Relaxed surfaces of BaNi2As2O8 (R-3)

Miller indices refer to the conventional cell with roughly a = 4.9 Å, c = 23.6 Å. A slab's termination, or an adsorbate's site, needn't be the most stable one. Unless it was free, the lattice is the bulk crystal's, which may come from another functional.

A (0001) slab (8 As, 4 Ba, 8 Ni and 32 O atoms), relaxed in r2SCAN+U:
52
Lattice="4.9608 0 0 0 8.5924 0 0 0 31.585" pbc="T T F"
O 2.488 1.141 8.445
O 4.927 6.007 8.433
Ba 0.011 8.549 8.377
As 2.493 1.431 10.104
As 4.953 5.722 10.07
O 0.857 1.381 10.604
O 3.279 2.837 10.591
O 0.809 4.332 10.604
O 3.355 0.06 10.685
O 3.363 5.723 10.686
O 0.783 7.156 10.675
Ni 4.953 2.871 11.778
Ni 2.478 4.306 11.816
Ni 2.493 7.155 11.819
Ni 0.011 8.58 11.96
O 1.647 2.822 12.989
O 4.165 4.289 13.029
O 1.623 5.749 13.036
O 1.718 0.012 13.07
O 4.12 1.483 13.063
O 4.113 7.118 13.099
As 2.487 1.457 13.578
As 4.96 5.702 13.568
O 2.472 1.483 15.239
O 0.008 5.68 15.231
Ba 4.952 2.883 15.826
Ba 2.49 7.141 15.76
O 0.008 8.541 16.346
O 2.473 4.343 16.355
As 2.482 4.322 18.017
As 4.954 8.567 18.007
O 0.763 1.419 18.516
O 3.329 2.906 18.487
O 0.858 4.275 18.549
O 3.321 8.541 18.523
O 3.277 5.735 18.556
O 0.834 7.202 18.596
Ni 2.47 1.443 19.625
Ni 4.949 2.869 19.767
Ni 0.003 5.718 19.769
Ni 2.488 7.153 19.807
O 4.086 1.371 20.901
O 1.698 2.867 20.91
O 4.079 4.301 20.899
O 1.623 0.05 20.982
O 1.672 5.691 20.981
O 4.163 7.186 20.994
As 4.948 0 21.482
As 2.489 4.302 21.516
O 4.953 0.29 23.14
Ba 2.469 1.474 23.209
O 2.516 4.016 23.152

A (01-12) slab (12 As, 6 Ba, 12 Ni and 48 O atoms), relaxed in r2SCAN+U:
78
Lattice="8.3961 0 0 0 9.9217 0 0 0 27.386" pbc="T T F"
O 3.511 1.568 7.893
O 3.512 6.528 7.893
Ni 4.53 0.004 8.438
Ni 4.53 4.965 8.438
O 0.895 2.387 8.609
O 0.895 7.348 8.609
O 5.851 3.516 8.778
O 5.85 8.477 8.778
As 2.509 2.359 8.991
As 2.509 7.319 8.991
O 2.983 4.014 9.222
O 2.983 8.975 9.222
Ba 0.021 4.889 9.824
Ba 0.021 9.85 9.824
O 5.365 0.939 9.967
O 5.365 5.9 9.967
As 5.809 2.587 10.197
As 5.809 7.548 10.196
O 2.585 1.591 10.547
O 2.585 6.552 10.547
O 7.338 2.514 10.86
O 7.338 7.475 10.86
Ni 3.722 4.959 10.998
Ni 3.722 9.92 10.998
O 4.795 3.297 11.385
O 4.795 8.258 11.385
O 2.057 4.18 11.946
O 2.057 9.141 11.946
Ni 3.156 2.477 12.301
Ni 3.155 7.438 12.301
O 7.941 0.011 12.571
O 7.941 4.972 12.571
O 4.332 0.849 12.769
O 4.332 5.81 12.769
As 1.109 0.004 13.139
As 1.109 4.964 13.139
O 1.599 1.626 13.342
O 1.599 6.587 13.342
Ba 6.931 2.48 13.693
Ba 6.931 7.441 13.693
O 3.866 3.335 14.044
O 3.866 8.296 14.044
As 4.356 4.957 14.247
As 4.356 9.918 14.247
O 1.133 4.112 14.617
O 1.133 9.072 14.617
O 5.92 4.95 14.815
O 5.92 9.911 14.815
Ni 2.31 2.483 15.085
Ni 2.31 7.444 15.085
O 3.408 0.781 15.44
O 3.408 5.741 15.44
O 0.67 1.664 16.001
O 0.67 6.624 16.001
Ni 1.743 0.002 16.388
Ni 1.743 4.962 16.388
O 6.523 2.446 16.526
O 6.524 7.407 16.526
O 2.88 3.37 16.839
O 2.88 8.331 16.839
As 8.052 2.374 17.189
As 8.052 7.335 17.19
O 0.1 4.022 17.419
O 0.1 8.983 17.419
Ba 5.444 0.071 17.562
Ba 5.444 5.032 17.562
O 2.482 0.946 18.164
O 2.482 5.907 18.164
As 2.956 2.602 18.395
As 2.956 7.563 18.395
O 8.01 1.445 18.608
O 8.011 6.406 18.608
O 4.57 2.574 18.777
O 4.57 7.535 18.777
Ni 0.935 4.957 18.948
Ni 0.935 9.918 18.948
O 1.954 3.393 19.493
O 1.953 8.354 19.493

A (01-15) slab (8 As, 4 Ba, 8 Ni and 32 O atoms), relaxed in r2SCAN+U:
52
Lattice="4.9608 0 0 2.4804 10.6566 0 0 0 28.9643" pbc="T T F"
O 4.409 4.903 7.881
O 1.8 3.642 8.75
O 4.435 2.27 8.981
As 5.091 3.894 8.986
Ni 2.539 1.916 9.164
O 5.038 7.86 9.227
O 5.697 10.638 9.344
Ba 2.781 6.248 9.522
Ni 4.949 0.77 10.129
As 4.985 9.261 10.104
O 3.342 9.674 10.432
O 4.799 4.56 10.507
O 1.651 1.774 10.923
O 5.798 8.977 11.579
O 4.136 1.032 11.968
O 2.492 5.387 12.176
As 2.494 1.342 12.354
Ni 2.498 9.798 12.355
O 3.279 7.955 12.667
Ba 4.976 4.013 13
O 1.703 0.04 13.121
As 2.477 6.601 13.312
O 2.477 2.611 13.429
Ni 4.971 8.807 13.408
O 5.805 6.943 13.689
O 6.614 9.734 14.26
O 3.304 6.026 14.704
O 4.113 8.819 15.278
O 4.96 2.493 15.524
Ni 4.947 6.953 15.558
As 2.479 9.16 15.653
O 5.735 5.063 15.84
Ba 2.459 1.089 15.956
O 6.64 7.806 16.3
As 4.943 3.759 16.602
Ni 2.46 5.961 16.608
O 2.464 10.375 16.786
O 3.302 4.068 16.99
O 4.12 6.779 17.388
O 0.825 3.321 18.032
O 2.633 0.526 18.449
O 1.615 6.077 18.531
Ni 2.487 4.323 18.828
As 4.933 6.489 18.862
Ba 7.135 9.5 19.438
O 4.22 5.109 19.617
O 4.88 7.886 19.744
Ni 4.897 3.174 19.791
As 2.344 1.196 19.969
O 3.001 2.82 19.971
O 0.674 1.448 20.206
O 3.026 0.189 21.076

A (2 -1 -1 12) slab (28 As, 14 Ba, 28 Ni and 112 O atoms), relaxed in r2SCAN+U:
182
Lattice="8.5924 0 0 -2.8641 25.3559 0 0 0 28.291" pbc="T T F"
O 6.462 12.396 8.372
O 0.734 25.074 8.372
O 5.503 4.161 8.529
O 5.698 9.45 8.541
O -0.226 16.839 8.53
O -0.03 22.128 8.541
As 6.258 10.977 9.181
As 0.53 23.655 9.182
Ba 4.224 2.066 9.483
O 2.456 10.088 9.499
Ba -1.504 14.743 9.483
O 5.32 22.766 9.5
O 7.109 6.328 9.586
Ni 7.21 8.419 9.587
O 1.381 19.006 9.586
Ni 1.482 21.098 9.588
As 5.682 5.346 9.666
O 4.389 6.449 9.716
As -0.046 18.024 9.667
O -1.339 19.128 9.717
O -0.909 10.37 9.902
O 1.956 23.048 9.902
Ni 4.352 9.163 10.024
Ni -1.376 21.841 10.025
O 1.534 2.07 10.07
O 4.399 14.749 10.071
O 0.502 8.02 10.217
O 3.366 20.699 10.218
O 5.088 11.121 10.443
O -0.64 23.799 10.444
As 1.631 9.231 10.691
As 4.496 21.909 10.692
Ni -0.044 6.271 11.025
Ni 2.821 18.949 11.025
O 0.051 4.263 11.105
O 2.852 4.25 11.076
Ni 3.054 6.343 11.129
Ba 2.885 12.438 11.089
O 2.915 16.942 11.106
O 5.716 16.929 11.077
Ni 5.919 19.022 11.13
Ba 5.75 25.117 11.089
As 1.435 3.271 11.221
O 5.735 4.438 11.167
O 5.942 8.461 11.164
As 4.3 15.95 11.221
O 0.007 17.117 11.168
O 0.214 21.14 11.164
O 2.999 8.333 11.278
O 5.864 21.011 11.278
O 5.718 0.459 11.364
O -0.01 13.138 11.364
O 1.178 10.201 11.971
O 4.043 22.879 11.972
O 1.476 6.341 12.422
O 4.34 19.02 12.423
As 5.807 7.425 12.513
As 0.079 20.104 12.513
O 4.325 2.389 12.645
Ni 4.343 4.428 12.626
Ni 7.177 4.387 12.575
O 4.386 6.474 12.62
O 7.219 6.457 12.555
Ba 7.132 10.728 12.578
O -1.403 15.068 12.645
Ni -1.385 17.107 12.627
Ni 1.449 17.066 12.576
O 1.491 19.136 12.555
O -1.342 19.153 12.621
Ba 1.404 23.407 12.578
As 5.725 1.41 12.74
O 7.149 2.346 12.726
O 1.392 2.419 12.708
As -0.003 14.089 12.741
O 1.421 15.025 12.727
O 4.256 15.098 12.709
O 4.187 11.061 13.13
O -1.541 23.738 13.13
O 5.765 8.421 13.84
O 0.037 21.1 13.84
As 1.464 5.456 13.89
As 4.328 18.134 13.89
O 2.853 4.472 14.031
O 5.717 17.151 14.031
O 5.671 0.424 14.136
Ni 2.869 2.422 14.1
O 0.023 4.556 14.058
Ba 2.864 8.796 14.146
O -0.057 13.103 14.137
Ni 5.734 15.1 14.101
O 2.887 17.235 14.059
Ba 5.728 21.474 14.146
O 2.841 0.356 14.232
Ni -0.005 2.491 14.19
O 5.786 4.489 14.154
O 5.706 13.035 14.233
Ni 2.859 15.17 14.191
O 0.058 17.168 14.155
O 0.011 0.44 14.26
O 2.876 13.119 14.26
As 4.264 12.136 14.401
As -1.464 24.813 14.401
O -0.037 9.17 14.451
O 2.827 21.847 14.451
O 1.541 6.531 15.161
O 4.405 19.21 15.161
As 5.731 3.503 15.55
O 1.472 2.493 15.582
O 7.131 2.524 15.646
O 4.307 2.566 15.564
O -1.421 15.245 15.565
O 1.403 15.203 15.646
O 4.337 15.172 15.583
As 0.003 16.181 15.551
Ni 4.279 0.525 15.715
Ni 7.114 0.485 15.664
Ba 7.189 6.863 15.713
O 1.342 11.117 15.671
O 7.102 11.134 15.736
Ni -1.449 13.204 15.716
Ni 1.386 13.163 15.665
Ba 1.46 19.541 15.713
O 1.373 23.811 15.736
O 4.206 23.794 15.671
As -0.079 10.166 15.778
As 2.785 22.844 15.778
O 4.252 11.25 15.869
O -1.476 23.927 15.868
O 4.55 7.391 16.32
O -1.179 20.068 16.319
O 5.738 4.453 16.927
O 0.011 17.132 16.927
O 2.729 9.258 17.013
O 5.593 21.936 17.013
O 5.721 0.474 17.123
As 1.429 1.641 17.07
O -0.214 9.13 17.127
O -0.007 13.153 17.124
As 4.293 14.32 17.071
O 2.65 21.808 17.127
O 2.813 0.649 17.185
O 0.012 0.662 17.214
Ba 2.843 5.153 17.202
Ni 2.674 11.248 17.162
O 2.877 13.341 17.215
O 5.677 13.328 17.186
Ba 5.707 17.83 17.202
Ni 5.538 23.926 17.161
Ni 5.772 11.32 17.266
Ni 0.043 23.998 17.266
As 4.097 8.361 17.6
As -1.632 21.038 17.599
O 0.64 6.471 17.848
O 3.504 19.148 17.847
O 5.227 9.571 18.074
O -0.502 22.248 18.073
O 1.329 2.842 18.22
O 4.194 15.521 18.221
Ni 1.376 8.429 18.267
Ni 4.24 21.106 18.266
O 6.637 7.221 18.389
O 0.909 19.899 18.389
O 1.339 11.142 18.575
As 0.046 12.246 18.625
O 4.203 23.819 18.574
As 2.911 24.923 18.624
Ni 7.111 9.172 18.704
O 7.212 11.263 18.705
Ni 1.382 21.849 18.703
O 1.483 23.941 18.705
Ba 7.232 2.848 18.808
O 3.272 7.503 18.792
Ba 1.505 15.525 18.808
O 6.136 20.181 18.792
As -0.53 6.615 19.11
As 2.334 19.292 19.109
O 2.894 20.819 19.75
O 5.954 0.752 19.761
O 0.03 8.141 19.75
O 0.225 13.431 19.762
O 7.858 5.195 19.919
O 2.13 17.874 19.919
